Relaxed structures: Cmcm TiSi2(010) on P-421c Pd4Se(001)

9 cells of TiSi2(010) on 4 of Pd4Se(001), with [001] along [100]; the film is strained by −0.5% and −1.7% in the plane and +0.6% along its normal. The learned potential PET-MAD placed the film on the substrate, for up to three pairs of terminations. DFT then relaxed up to 6 Å on each side of the interface, with the rest of the substrate held and the rest of the film rigid, and the same atoms of each slab alone.

The interface (80 Pd, 20 Se, 72 Si and 36 Ti atoms), relaxed in r2SCAN+rVV10:
208
Lattice="10.5101 0 0 0 10.5101 0 0 0 40.32" pbc="T T F"
Se 2.626 2.629 6.733
Se 7.881 2.629 6.733
Se 2.626 7.884 6.733
Se 7.881 7.884 6.733
Pd 3.776 0.738 7.754
Pd 9.031 0.738 7.754
Pd 1.49 4.529 7.755
Pd 6.745 4.529 7.755
Pd 3.776 5.993 7.754
Pd 9.031 5.993 7.754
Pd 1.49 9.784 7.755
Pd 6.745 9.784 7.755
Pd 1.197 1.897 8.593
Pd 6.452 1.897 8.593
Pd 4.065 3.366 8.589
Pd 9.32 3.366 8.589
Pd 1.197 7.152 8.593
Pd 6.452 7.152 8.593
Pd 4.065 8.622 8.589
Pd 9.32 8.622 8.589
Se 0 0.002 9.589
Se 5.255 0.002 9.589
Se 0 5.257 9.589
Se 5.255 5.257 9.589
Pd 3.296 1.252 10.472
Pd 8.551 1.252 10.472
Pd 1.959 4.01 10.474
Pd 7.214 4.01 10.474
Pd 3.296 6.507 10.472
Pd 8.551 6.507 10.472
Pd 1.959 9.265 10.474
Pd 7.214 9.265 10.474
Pd 0.676 1.411 11.517
Pd 5.931 1.411 11.517
Pd 4.578 3.844 11.52
Pd 9.834 3.844 11.52
Pd 0.676 6.666 11.517
Pd 5.931 6.666 11.517
Pd 4.578 9.099 11.52
Pd 9.834 9.099 11.52
Se 2.627 2.627 12.4
Se 7.882 2.627 12.4
Se 2.627 7.882 12.4
Se 7.882 7.882 12.4
Pd 3.845 0.674 13.28
Pd 9.1 0.674 13.28
Pd 1.41 4.581 13.28
Pd 6.665 4.581 13.28
Pd 3.845 5.929 13.28
Pd 9.1 5.929 13.28
Pd 1.41 9.836 13.28
Pd 6.665 9.836 13.28
Pd 1.218 1.953 14.358
Pd 6.473 1.953 14.358
Pd 4.037 3.302 14.358
Pd 9.292 3.302 14.358
Pd 1.218 7.208 14.358
Pd 6.473 7.208 14.358
Pd 4.037 8.557 14.358
Pd 9.292 8.557 14.358
Se 10.471 0.025 15.243
Se 0.026 5.226 15.24
Se 5.228 5.257 15.193
Se 5.278 10.479 15.255
Pd 8.517 1.297 15.984
Pd 7.247 4.185 15.957
Pd 3.293 6.405 16.033
Pd 1.988 9.346 15.976
Pd 3.354 1.238 16.188
Pd 8.635 6.54 16.183
Pd 7.217 9.246 16.201
Pd 1.948 3.985 16.261
Pd 0.569 1.558 17.133
Pd 4.667 3.776 17.148
Pd 9.875 8.994 17.1
Pd 5.903 6.575 17.182
Pd 5.982 1.202 17.304
Pd 9.803 4.008 17.299
Pd 0.749 6.514 17.264
Pd 4.697 9.158 17.395
Se 2.657 7.902 17.829
Se 7.659 2.894 17.889
Se 2.632 2.515 18.161
Se 7.814 7.851 18.165
Pd 8.795 0.66 18.554
Pd 1.463 9.981 18.65
Pd 3.551 5.833 18.934
Pd 9.275 6.11 19.2
Pd 4.053 0.714 19.316
Pd 1.252 4.199 19.524
Pd 6.689 4.829 19.544
Pd 6.771 9.729 19.699
Pd 5.687 7.315 19.828
Pd 4.236 3.419 19.883
Pd 9.704 8.966 19.872
Pd 0.438 1.494 20.018
Pd 6.612 1.942 20.015
Pd 9.048 3.464 19.989
Pd 1.204 7.004 19.991
Pd 3.388 8.703 20.081
Si 8.665 1.25 20.842
Si 4.828 5.405 21.001
Si 1.284 9.203 20.956
Si 8.406 5.35 21.282
Si 4.774 1.718 21.427
Si 5.166 9.023 21.439
Si 1.425 5.37 21.589
Si 8.261 8.913 21.64
Si 1.491 1.833 22.003
Ti 6.619 3.628 22.233
Ti 10.063 7.14 22.245
Ti 3.171 0.045 22.337
Ti 10.261 3.607 22.31
Ti 3.23 7.075 22.269
Ti 10.189 0.038 22.394
Ti 6.706 0.214 22.385
Ti 3.146 3.662 22.37
Ti 6.691 7.036 22.351
Si 8.433 3.609 24.219
Si 10.171 5.369 24.245
Si 1.418 7.113 24.22
Si 1.429 0.083 24.304
Si 4.931 0.11 24.284
Si 8.432 0.116 24.313
Si 3.181 1.848 24.298
Si 6.682 1.901 24.281
Si 10.184 1.851 24.284
Si 1.426 3.62 24.316
Si 4.923 3.617 24.261
Si 6.673 5.326 24.258
Si 3.181 5.383 24.279
Si 4.935 7.103 24.263
Si 8.416 7.1 24.284
Si 3.189 8.838 24.263
Si 10.169 8.844 24.285
Si 6.679 8.87 24.275
Ti 1.422 1.855 26.309
Ti 4.93 1.861 26.31
Ti 8.431 1.867 26.314
Ti 1.421 5.372 26.293
Ti 4.929 5.358 26.31
Ti 8.429 5.353 26.293
Ti 1.426 8.85 26.303
Ti 4.925 8.86 26.303
Ti 8.434 8.859 26.311
Si 3.176 0.105 26.895
Si 6.679 0.105 26.895
Si 10.182 0.105 26.895
Si 3.176 3.608 26.895
Si 6.679 3.608 26.895
Si 10.182 3.608 26.895
Si 3.176 7.111 26.895
Si 6.679 7.111 26.895
Si 10.182 7.111 26.895
Si 1.424 0.102 28.488
Si 4.927 0.102 28.488
Si 8.43 0.102 28.488
Si 1.424 3.606 28.488
Si 4.927 3.606 28.488
Si 8.43 3.606 28.488
Si 1.424 7.109 28.488
Si 4.927 7.109 28.488
Si 8.43 7.109 28.488
Ti 3.176 1.853 29.063
Ti 6.679 1.853 29.063
Ti 10.183 1.853 29.063
Ti 3.176 5.357 29.063
Ti 6.679 5.357 29.063
Ti 10.183 5.357 29.063
Ti 3.176 8.86 29.063
Ti 6.679 8.86 29.063
Ti 10.183 8.86 29.063
Si 3.176 0.105 31.078
Si 6.679 0.105 31.078
Si 10.182 0.105 31.078
Si 1.425 1.856 31.068
Si 4.929 1.856 31.068
Si 8.432 1.856 31.068
Si 3.176 3.608 31.078
Si 6.679 3.608 31.078
Si 10.182 3.608 31.078
Si 1.425 5.36 31.068
Si 4.929 5.36 31.068
Si 8.432 5.36 31.068
Si 3.176 7.111 31.078
Si 6.679 7.111 31.078
Si 10.182 7.111 31.078
Si 1.425 8.863 31.068
Si 4.929 8.863 31.068
Si 8.432 8.863 31.068
Ti 1.423 0.102 33.039
Ti 4.926 0.102 33.039
Ti 8.43 0.102 33.039
Ti 1.423 3.605 33.039
Ti 4.926 3.605 33.039
Ti 8.43 3.605 33.039
Ti 1.423 7.108 33.039
Ti 4.926 7.108 33.039
Ti 8.43 7.108 33.039
Si 3.175 1.853 33.659
Si 6.679 1.853 33.659
Si 10.182 1.853 33.659
Si 3.175 5.356 33.659
Si 6.679 5.356 33.659
Si 10.182 5.356 33.659
Si 3.175 8.859 33.659
Si 6.679 8.859 33.659
Si 10.182 8.859 33.659

The strained slab of Cmcm TiSi2(010) alone (72 Si and 36 Ti atoms), relaxed in r2SCAN+rVV10:
108
Lattice="10.5101 0 0 0 10.5101 0 0 0 25.6" pbc="T T F"
Si 1.42 1.867 6.926
Si 4.924 1.867 6.926
Si 8.427 1.867 6.926
Si 1.42 5.37 6.926
Si 4.924 5.37 6.926
Si 8.427 5.37 6.926
Si 1.42 8.873 6.926
Si 4.924 8.873 6.926
Si 8.427 8.873 6.926
Ti 3.172 0.115 7.427
Ti 6.675 0.115 7.428
Ti 10.179 0.115 7.428
Ti 3.172 3.618 7.428
Ti 6.675 3.618 7.428
Ti 10.179 3.618 7.427
Ti 3.172 7.122 7.428
Ti 6.675 7.122 7.428
Ti 10.179 7.122 7.427
Si 1.421 0.115 9.402
Si 4.924 0.115 9.402
Si 8.427 0.115 9.402
Si 3.172 1.867 9.394
Si 6.675 1.867 9.394
Si 10.179 1.867 9.394
Si 1.42 3.618 9.402
Si 4.924 3.618 9.402
Si 8.427 3.619 9.402
Si 3.172 5.37 9.394
Si 6.675 5.37 9.394
Si 10.179 5.37 9.394
Si 1.42 7.122 9.402
Si 4.924 7.122 9.402
Si 8.427 7.122 9.402
Si 3.172 8.873 9.394
Si 6.675 8.873 9.394
Si 10.179 8.873 9.394
Ti 1.42 1.867 11.401
Ti 4.923 1.867 11.401
Ti 8.427 1.867 11.401
Ti 1.42 5.37 11.401
Ti 4.923 5.37 11.401
Ti 8.427 5.37 11.401
Ti 1.42 8.873 11.401
Ti 4.923 8.873 11.401
Ti 8.427 8.873 11.401
Si 3.172 0.115 12.009
Si 6.675 0.115 12.009
Si 10.178 0.115 12.009
Si 3.172 3.619 12.009
Si 6.675 3.619 12.009
Si 10.178 3.619 12.009
Si 3.172 7.122 12.009
Si 6.675 7.122 12.009
Si 10.178 7.122 12.009
Si 1.42 0.113 13.602
Si 4.923 0.113 13.602
Si 8.426 0.113 13.602
Si 1.42 3.617 13.602
Si 4.923 3.617 13.602
Si 8.426 3.617 13.602
Si 1.42 7.12 13.602
Si 4.923 7.12 13.602
Si 8.426 7.12 13.602
Ti 3.172 1.864 14.177
Ti 6.675 1.864 14.177
Ti 10.179 1.864 14.177
Ti 3.172 5.367 14.177
Ti 6.675 5.367 14.177
Ti 10.179 5.367 14.177
Ti 3.172 8.871 14.177
Ti 6.675 8.871 14.177
Ti 10.179 8.871 14.177
Si 3.172 0.115 16.192
Si 6.675 0.115 16.192
Si 10.178 0.115 16.192
Si 1.421 1.867 16.182
Si 4.925 1.867 16.182
Si 8.428 1.867 16.182
Si 3.172 3.619 16.192
Si 6.675 3.619 16.192
Si 10.178 3.619 16.192
Si 1.421 5.37 16.182
Si 4.925 5.37 16.182
Si 8.428 5.37 16.182
Si 3.172 7.122 16.192
Si 6.675 7.122 16.192
Si 10.178 7.122 16.192
Si 1.421 8.874 16.182
Si 4.925 8.874 16.182
Si 8.428 8.874 16.182
Ti 1.419 0.112 18.154
Ti 4.922 0.112 18.154
Ti 8.425 0.112 18.154
Ti 1.419 3.616 18.154
Ti 4.922 3.616 18.154
Ti 8.425 3.616 18.154
Ti 1.419 7.119 18.154
Ti 4.922 7.119 18.154
Ti 8.425 7.119 18.154
Si 3.171 1.863 18.773
Si 6.675 1.863 18.773
Si 10.178 1.863 18.773
Si 3.171 5.367 18.773
Si 6.675 5.367 18.773
Si 10.178 5.367 18.773
Si 3.171 8.87 18.773
Si 6.675 8.87 18.773
Si 10.178 8.87 18.773

The interface (80 Pd, 20 Se, 72 Si and 36 Ti atoms), relaxed in r2SCAN+rVV10:
208
Lattice="10.5101 0 0 0 10.5101 0 0 0 40.32" pbc="T T F"
Se 2.626 2.629 6.976
Se 7.881 2.629 6.976
Se 2.626 7.884 6.976
Se 7.881 7.884 6.976
Pd 3.776 0.738 7.998
Pd 9.031 0.738 7.998
Pd 1.49 4.529 7.999
Pd 6.745 4.529 7.999
Pd 3.776 5.993 7.998
Pd 9.031 5.993 7.998
Pd 1.49 9.784 7.999
Pd 6.745 9.784 7.999
Pd 1.197 1.897 8.837
Pd 6.452 1.897 8.837
Pd 4.065 3.366 8.833
Pd 9.32 3.366 8.833
Pd 1.197 7.152 8.837
Pd 6.452 7.152 8.837
Pd 4.065 8.622 8.833
Pd 9.32 8.622 8.833
Se 0 0.002 9.833
Se 5.255 0.002 9.833
Se 0 5.257 9.833
Se 5.255 5.257 9.833
Pd 3.296 1.252 10.716
Pd 8.551 1.252 10.716
Pd 1.959 4.01 10.717
Pd 7.214 4.01 10.717
Pd 3.296 6.507 10.716
Pd 8.551 6.507 10.716
Pd 1.959 9.265 10.717
Pd 7.214 9.265 10.717
Pd 0.676 1.411 11.761
Pd 5.931 1.411 11.761
Pd 4.578 3.844 11.763
Pd 9.834 3.844 11.763
Pd 0.676 6.666 11.761
Pd 5.931 6.666 11.761
Pd 4.578 9.099 11.763
Pd 9.834 9.099 11.763
Se 2.627 2.627 12.643
Se 7.882 2.627 12.643
Se 2.627 7.882 12.643
Se 7.882 7.882 12.643
Pd 3.845 0.674 13.523
Pd 9.1 0.674 13.523
Pd 1.41 4.581 13.523
Pd 6.665 4.581 13.523
Pd 3.845 5.929 13.523
Pd 9.1 5.929 13.523
Pd 1.41 9.836 13.523
Pd 6.665 9.836 13.523
Pd 1.218 1.953 14.602
Pd 6.473 1.953 14.602
Pd 4.037 3.302 14.602
Pd 9.292 3.302 14.602
Pd 1.218 7.208 14.602
Pd 6.473 7.208 14.602
Pd 4.037 8.557 14.602
Pd 9.292 8.557 14.602
Se 5.196 5.281 15.545
Se 10.497 5.262 15.465
Se 0.1 10.476 15.477
Se 5.244 10.459 15.473
Pd 3.252 1.171 16.245
Pd 2.03 4.208 16.183
Pd 8.654 1.126 16.344
Pd 7.16 4.039 16.322
Pd 8.553 6.396 16.259
Pd 7.178 9.284 16.431
Pd 3.388 6.661 16.467
Pd 2.003 9.219 16.477
Pd 5.992 1.335 17.345
Pd 10.101 3.483 17.346
Pd 4.493 3.652 17.381
Pd 0.734 6.754 17.402
Pd 9.843 9.136 17.4
Pd 5.889 6.855 17.456
Pd 4.585 9.316 17.683
Pd 0.798 0.977 17.764
Se 7.917 2.628 18.129
Se 2.041 3.01 18.233
Se 8.041 7.689 18.2
Se 2.712 7.913 18.538
Pd 3.636 1.373 18.878
Pd 2.761 5.289 18.909
Pd 6.322 4.751 19.039
Pd 9.433 5.503 18.97
Pd 9.064 0.855 19.603
Pd 6.842 9.296 19.64
Pd 6.266 1.456 20.081
Pd 9.574 8.64 20.093
Pd 1.198 10.414 20.291
Pd 0.799 3.43 20.401
Pd 4.371 3.518 20.416
Pd 0.965 6.664 20.423
Pd 4.543 6.789 20.442
Pd 4.283 9.928 20.42
Pd 8.193 3.461 20.473
Pd 7.64 6.676 20.523
Si 4.408 1.505 21.829
Si 9.688 10.356 21.821
Si 7.979 1.481 21.911
Si 6.193 10.258 21.902
Si 0.956 1.545 22.035
Si 6.213 3.287 21.98
Si 9.632 6.817 22.006
Si 0.919 8.575 21.965
Si 7.88 8.621 21.976
Si 2.651 3.303 22.058
Si 4.444 5.075 22.148
Si 2.693 6.797 22.078
Si 2.687 10.271 22.125
Si 9.722 3.297 22.219
Si 7.929 5.042 22.212
Si 0.904 5.054 22.158
Si 4.423 8.494 22.228
Si 6.15 6.798 22.272
Ti 6.177 1.516 23.92
Ti 2.688 1.53 24
Ti 9.707 1.505 23.999
Ti 2.67 5.042 24.036
Ti 9.685 8.574 23.952
Ti 6.176 5.016 24.082
Ti 9.691 5.062 24.076
Ti 2.654 8.544 24.062
Ti 6.185 8.569 24.081
Si 4.426 3.263 24.615
Si 7.947 3.254 24.633
Si 0.93 10.303 24.643
Si 4.426 10.3 24.638
Si 7.938 10.308 24.648
Si 0.926 3.269 24.655
Si 0.92 6.811 24.651
Si 4.428 6.799 24.689
Si 7.929 6.814 24.651
Si 2.685 3.281 26.25
Si 6.18 3.276 26.232
Si 2.68 10.298 26.244
Si 6.18 10.3 26.247
Si 9.688 10.295 26.247
Si 9.685 3.281 26.258
Si 2.67 6.793 26.277
Si 6.187 6.792 26.276
Si 9.685 6.797 26.262
Ti 0.927 1.536 26.823
Ti 4.431 1.536 26.823
Ti 7.934 1.536 26.823
Ti 0.927 5.039 26.823
Ti 4.431 5.039 26.823
Ti 7.934 5.039 26.823
Ti 0.927 8.543 26.823
Ti 4.431 8.543 26.823
Ti 7.934 8.543 26.823
Si 2.679 1.537 28.814
Si 6.182 1.537 28.814
Si 9.686 1.537 28.814
Si 0.927 3.29 28.811
Si 4.43 3.29 28.811
Si 7.933 3.29 28.811
Si 2.679 5.041 28.814
Si 6.182 5.041 28.814
Si 9.686 5.041 28.814
Si 0.927 6.793 28.811
Si 4.43 6.793 28.811
Si 7.933 6.793 28.811
Si 2.679 8.544 28.814
Si 6.182 8.544 28.814
Si 9.686 8.544 28.814
Si 0.927 10.296 28.811
Si 4.43 10.296 28.811
Si 7.933 10.296 28.811
Ti 2.679 3.286 30.767
Ti 6.183 3.286 30.767
Ti 9.686 3.286 30.767
Ti 2.679 6.79 30.767
Ti 6.183 6.79 30.767
Ti 9.686 6.79 30.767
Ti 2.679 10.293 30.767
Ti 6.183 10.293 30.767
Ti 9.686 10.293 30.767
Si 0.927 1.534 31.478
Si 4.431 1.534 31.478
Si 7.934 1.534 31.478
Si 0.927 5.038 31.478
Si 4.431 5.038 31.478
Si 7.934 5.038 31.478
Si 0.927 8.541 31.478
Si 4.431 8.541 31.478
Si 7.934 8.541 31.478
Si 2.679 1.534 33.239
Si 6.182 1.534 33.239
Si 9.685 1.534 33.239
Si 2.679 5.038 33.239
Si 6.182 5.038 33.239
Si 9.685 5.038 33.239
Si 2.679 8.541 33.239
Si 6.182 8.541 33.239
Si 9.685 8.541 33.239
Ti 0.927 3.286 33.396
Ti 4.43 3.286 33.396
Ti 7.933 3.286 33.396
Ti 0.927 6.789 33.396
Ti 4.43 6.789 33.396
Ti 7.933 6.789 33.396
Ti 0.927 10.292 33.396
Ti 4.43 10.292 33.396
Ti 7.933 10.292 33.396

The strained slab of Cmcm TiSi2(010) alone (72 Si and 36 Ti atoms), relaxed in r2SCAN+rVV10:
108
Lattice="10.5101 0 0 0 10.5101 0 0 0 25.6" pbc="T T F"
Si 0.939 1.528 7.039
Si 4.444 1.527 7.038
Si 7.946 1.527 7.038
Si 2.692 3.278 7.023
Si 6.196 3.278 7.024
Si 9.697 3.278 7.023
Si 0.939 5.029 7.038
Si 4.444 5.029 7.039
Si 7.946 5.029 7.038
Si 2.692 6.781 7.024
Si 6.196 6.781 7.024
Si 9.697 6.781 7.024
Si 0.939 8.534 7.039
Si 4.444 8.534 7.038
Si 7.946 8.534 7.038
Si 2.692 10.286 7.024
Si 6.196 10.286 7.024
Si 9.697 10.286 7.024
Ti 2.692 1.527 9.155
Ti 6.195 1.527 9.155
Ti 9.698 1.527 9.155
Ti 2.692 5.03 9.155
Ti 6.195 5.03 9.155
Ti 9.698 5.03 9.155
Ti 2.692 8.534 9.155
Ti 6.195 8.533 9.155
Ti 9.698 8.534 9.155
Si 0.94 3.278 9.616
Si 4.443 3.279 9.616
Si 7.947 3.279 9.616
Si 0.94 6.782 9.617
Si 4.443 6.782 9.617
Si 7.947 6.782 9.617
Si 0.94 10.285 9.617
Si 4.443 10.285 9.616
Si 7.947 10.285 9.616
Si 2.692 3.278 11.27
Si 6.195 3.278 11.27
Si 9.699 3.278 11.27
Si 2.692 6.782 11.27
Si 6.195 6.782 11.27
Si 9.699 6.782 11.27
Si 2.692 10.285 11.27
Si 6.195 10.285 11.27
Si 9.698 10.285 11.27
Ti 0.94 1.527 11.909
Ti 4.444 1.527 11.909
Ti 7.947 1.527 11.909
Ti 0.94 5.03 11.909
Ti 4.444 5.03 11.909
Ti 7.947 5.03 11.909
Ti 0.94 8.533 11.909
Ti 4.444 8.533 11.909
Ti 7.947 8.533 11.909
Si 2.692 1.528 13.899
Si 6.196 1.528 13.899
Si 9.699 1.528 13.899
Si 0.94 3.28 13.896
Si 4.443 3.28 13.896
Si 7.946 3.28 13.896
Si 2.692 5.031 13.899
Si 6.196 5.031 13.899
Si 9.699 5.031 13.899
Si 0.94 6.784 13.896
Si 4.443 6.784 13.896
Si 7.946 6.784 13.896
Si 2.692 8.535 13.899
Si 6.196 8.535 13.899
Si 9.699 8.535 13.899
Si 0.94 10.287 13.896
Si 4.443 10.287 13.896
Si 7.946 10.287 13.896
Ti 2.692 3.277 15.852
Ti 6.196 3.277 15.852
Ti 9.699 3.277 15.852
Ti 2.692 6.78 15.852
Ti 6.196 6.78 15.852
Ti 9.699 6.78 15.852
Ti 2.692 10.284 15.852
Ti 6.196 10.284 15.852
Ti 9.699 10.284 15.852
Si 0.941 1.525 16.563
Si 4.444 1.525 16.563
Si 7.947 1.525 16.563
Si 0.941 5.029 16.563
Si 4.444 5.029 16.563
Si 7.947 5.029 16.563
Si 0.941 8.532 16.563
Si 4.444 8.532 16.563
Si 7.947 8.532 16.563
Si 2.691 1.525 18.324
Si 6.195 1.525 18.324
Si 9.698 1.525 18.324
Si 2.691 5.029 18.324
Si 6.195 5.029 18.324
Si 9.698 5.029 18.324
Si 2.691 8.532 18.324
Si 6.195 8.532 18.324
Si 9.698 8.532 18.324
Ti 0.94 3.276 18.482
Ti 4.443 3.276 18.482
Ti 7.946 3.276 18.482
Ti 0.94 6.78 18.482
Ti 4.443 6.78 18.482
Ti 7.946 6.78 18.482
Ti 0.94 10.283 18.482
Ti 4.443 10.283 18.482
Ti 7.946 10.283 18.482

The interface (80 Pd, 20 Se, 72 Si and 36 Ti atoms), relaxed in r2SCAN+rVV10:
208
Lattice="10.5101 0 0 0 10.5101 0 0 0 40.32" pbc="T T F"
Se 2.626 2.629 6.921
Se 7.881 2.629 6.921
Se 2.626 7.884 6.921
Se 7.881 7.884 6.921
Pd 3.776 0.738 7.943
Pd 9.031 0.738 7.943
Pd 1.49 4.529 7.944
Pd 6.745 4.529 7.944
Pd 3.776 5.993 7.943
Pd 9.031 5.993 7.943
Pd 1.49 9.784 7.944
Pd 6.745 9.784 7.944
Pd 1.197 1.897 8.782
Pd 6.452 1.897 8.782
Pd 4.065 3.366 8.778
Pd 9.32 3.366 8.778
Pd 1.197 7.152 8.782
Pd 6.452 7.152 8.782
Pd 4.065 8.622 8.778
Pd 9.32 8.622 8.778
Se 0 0.002 9.778
Se 5.255 0.002 9.778
Se 0 5.257 9.778
Se 5.255 5.257 9.778
Pd 3.296 1.252 10.66
Pd 8.551 1.252 10.66
Pd 1.959 4.01 10.662
Pd 7.214 4.01 10.662
Pd 3.296 6.507 10.66
Pd 8.551 6.507 10.66
Pd 1.959 9.265 10.662
Pd 7.214 9.265 10.662
Pd 0.676 1.411 11.706
Pd 5.931 1.411 11.706
Pd 4.578 3.844 11.708
Pd 9.834 3.844 11.708
Pd 0.676 6.666 11.706
Pd 5.931 6.666 11.706
Pd 4.578 9.099 11.708
Pd 9.834 9.099 11.708
Se 2.627 2.627 12.588
Se 7.882 2.627 12.588
Se 2.627 7.882 12.588
Se 7.882 7.882 12.588
Pd 3.845 0.674 13.468
Pd 9.1 0.674 13.468
Pd 1.41 4.581 13.468
Pd 6.665 4.581 13.468
Pd 3.845 5.929 13.468
Pd 9.1 5.929 13.468
Pd 1.41 9.836 13.468
Pd 6.665 9.836 13.468
Pd 1.218 1.953 14.547
Pd 6.473 1.953 14.547
Pd 4.037 3.302 14.547
Pd 9.292 3.302 14.547
Pd 1.218 7.208 14.547
Pd 6.473 7.208 14.547
Pd 4.037 8.557 14.547
Pd 9.292 8.557 14.547
Se 10.46 5.285 15.36
Se 5.183 5.36 15.43
Se 0.045 10.468 15.415
Se 5.247 10.503 15.43
Pd 8.557 1.042 16.225
Pd 7.165 4.089 16.162
Pd 7.151 9.159 16.244
Pd 3.292 1.248 16.335
Pd 1.94 4.139 16.263
Pd 1.96 9.286 16.32
Pd 8.534 6.524 16.38
Pd 3.357 6.639 16.476
Pd 0.711 6.659 17.197
Pd 0.672 1.457 17.335
Pd 5.853 1.575 17.284
Pd 9.817 3.944 17.314
Pd 4.552 4.073 17.397
Pd 9.846 9.114 17.538
Pd 5.863 6.821 17.56
Pd 4.618 9.358 17.608
Se 7.986 2.544 17.97
Se 2.574 2.786 18.18
Se 7.929 7.793 18.425
Se 2.611 8.244 18.399
Pd 7.076 10.099 18.787
Pd 7.007 4.649 18.854
Pd 9.6 0.748 19.36
Pd 3.984 1.1 19.414
Pd 0.786 4.717 19.375
Pd 3.211 6.045 19.352
Pd 0.545 7.517 19.671
Pd 6.568 1.942 19.974
Pd 4.684 3.8 20.026
Pd 1.739 9.953 20.129
Pd 9.05 3.273 20.182
Pd 1.393 2.196 20.285
Pd 8.757 6.109 20.322
Pd 5.664 6.438 20.288
Pd 5.056 9.265 20.33
Pd 8.88 8.988 20.496
Si 1.631 5.987 21.191
Ti 6.931 4.322 21.746
Ti 6.948 0.49 21.925
Ti 3.429 0.609 21.892
Ti 10.352 0.614 21.855
Ti 3.372 7.691 21.867
Si 5.185 2.415 21.98
Ti 3.265 4.221 21.959
Ti 10.503 4.245 21.99
Ti 6.968 7.672 22.044
Ti 10.46 7.651 22.152
Si 8.648 2.43 22.361
Si 5.106 5.934 22.549
Si 1.649 9.439 22.492
Si 1.641 2.392 22.572
Si 5.156 9.365 22.625
Si 8.709 5.918 22.66
Si 8.689 9.396 22.733
Si 6.817 2.446 23.831
Si 3.529 2.397 23.916
Si 3.19 5.951 23.857
Si 10.35 2.393 24.032
Si 0.085 5.888 24.009
Si 6.887 5.91 24.095
Si 3.38 9.429 24.103
Si 6.889 9.38 24.191
Si 10.457 9.463 24.182
Ti 5.162 0.641 24.719
Ti 1.672 0.696 24.716
Ti 8.62 0.678 24.725
Ti 1.673 4.07 24.734
Ti 5.125 4.203 24.689
Ti 8.649 4.16 24.701
Ti 5.107 7.629 24.717
Ti 8.684 7.636 24.754
Ti 1.656 7.724 24.783
Si 3.413 0.662 26.706
Si 6.895 0.667 26.712
Si 10.401 0.667 26.711
Si 1.656 2.406 26.723
Si 5.153 2.416 26.695
Si 8.644 2.415 26.706
Si 3.4 4.161 26.697
Si 6.894 4.158 26.689
Si 10.413 4.155 26.699
Si 1.65 5.905 26.706
Si 5.137 5.906 26.711
Si 8.665 5.899 26.72
Si 3.393 7.659 26.718
Si 6.902 7.652 26.715
Si 10.411 7.661 26.73
Si 1.652 9.426 26.738
Si 5.148 9.412 26.723
Si 8.654 9.421 26.727
Ti 3.4 2.408 28.701
Ti 6.904 2.408 28.701
Ti 10.407 2.408 28.701
Ti 3.4 5.912 28.701
Ti 6.904 5.912 28.701
Ti 10.407 5.912 28.701
Ti 3.4 9.415 28.701
Ti 6.904 9.415 28.701
Ti 10.407 9.415 28.701
Si 1.647 0.656 29.328
Si 5.15 0.656 29.328
Si 8.654 0.656 29.328
Si 1.647 4.16 29.328
Si 5.15 4.16 29.328
Si 8.654 4.16 29.328
Si 1.647 7.663 29.328
Si 5.15 7.663 29.328
Si 8.654 7.663 29.328
Si 3.398 0.654 30.96
Si 6.902 0.654 30.96
Si 10.405 0.654 30.96
Si 3.398 4.158 30.96
Si 6.902 4.158 30.96
Si 10.405 4.158 30.96
Si 3.398 7.661 30.96
Si 6.902 7.661 30.96
Si 10.405 7.661 30.96
Ti 1.648 2.406 31.455
Ti 5.151 2.406 31.455
Ti 8.654 2.406 31.455
Ti 1.648 5.909 31.455
Ti 5.151 5.909 31.455
Ti 8.654 5.909 31.455
Ti 1.648 9.412 31.455
Ti 5.151 9.412 31.455
Ti 8.654 9.412 31.455
Si 1.647 0.658 33.495
Si 5.15 0.658 33.495
Si 8.654 0.658 33.495
Si 3.397 2.407 33.483
Si 6.9 2.407 33.483
Si 10.404 2.407 33.483
Si 1.647 4.162 33.495
Si 5.15 4.162 33.495
Si 8.654 4.162 33.495
Si 3.397 5.91 33.483
Si 6.9 5.91 33.483
Si 10.404 5.91 33.483
Si 1.647 7.665 33.495
Si 5.15 7.665 33.495
Si 8.654 7.665 33.495
Si 3.397 9.413 33.483
Si 6.9 9.413 33.483
Si 10.404 9.413 33.483
